Tetragonal CaYSeS from first principles

This crystal was built from CaYSe2 (P4/mmm; itself a constructed crystal) by making a 2 + 2 superlattice of Se and S (001) planes.

Method
Our DFT code relaxed the cell in r2SCAN, with our DFT code's soft PAW datasets, plane waves to 500 eV, Gaussian smearing of 0.1 eV. A copy was also relaxed with PBEsol (our DFT code) and the machine-learned potential MACE-MPA-0.

Computing times, on virtual CPUs of a shared Intel Xeon server
Method | k-points | One run
r2SCAN (our DFT code) | 9×9×3 | 2.4 min on 1 CPU
PBEsol (our DFT code) | 9×9×3 | 1.7 min on 1 CPU
rMS-RPBEl (VASP) | 9×9×3 | not given
r2SCAN+SOC (our DFT code) | 9×9×3 | 8.4 min on 1 CPU
HSE06 (our DFT code) | 9×9×3 | 2.8 min on 6 CPUs
MACE-MPA-0 | n/a | under 1 s on 1 CPU
One run is the wall time to compute the 8-atom cell from scratch, at fixed geometry with those k-points, plus any analysis of its bands, orbitals and charges, which differs between methods.

The formation energy's elemental references include the S8 molecule. The density of states is a broadened average over interpolated bands, and can be 20% or more from the value at the Fermi level itself.

Structure
The crystal is tetragonal, P4mm (No. 99), with a = 4.038 Å, c = 11.402 Å. Its sites are Ca 1a (0, 0, 0.0067), 1a (0, 0, 0.4950); S 1a (0, 0, 0.2519), 1b (1/2, 1/2, 0.4984); Se 1a (0, 0, 0.7494), 1b (1/2, 1/2, 0.0006); Y 1b (1/2, 1/2, 0.2570), 1b (1/2, 1/2, 0.7411).

Properties
Method | Formation energy (eV/atom) | Volume per atom (Å³) | Bulk modulus (GPa) | Density of states within 0.4 eV of E_F (states/eV per atom)
r2SCAN | −2.254 | 23.24 | n/a | 0.29
PBEsol | −2.049 | 22.40 | n/a | 0.29
MACE-MPA-0 | −1.958 | 23.48 | 67 | n/a

It has no band gap in r2SCAN, and the states at the Fermi level are mainly Y d. It has none in HSE06 either.

Stability
At 0 K, MACE-MPA-0 finds no imaginary vibration in a supercell of 32 atoms.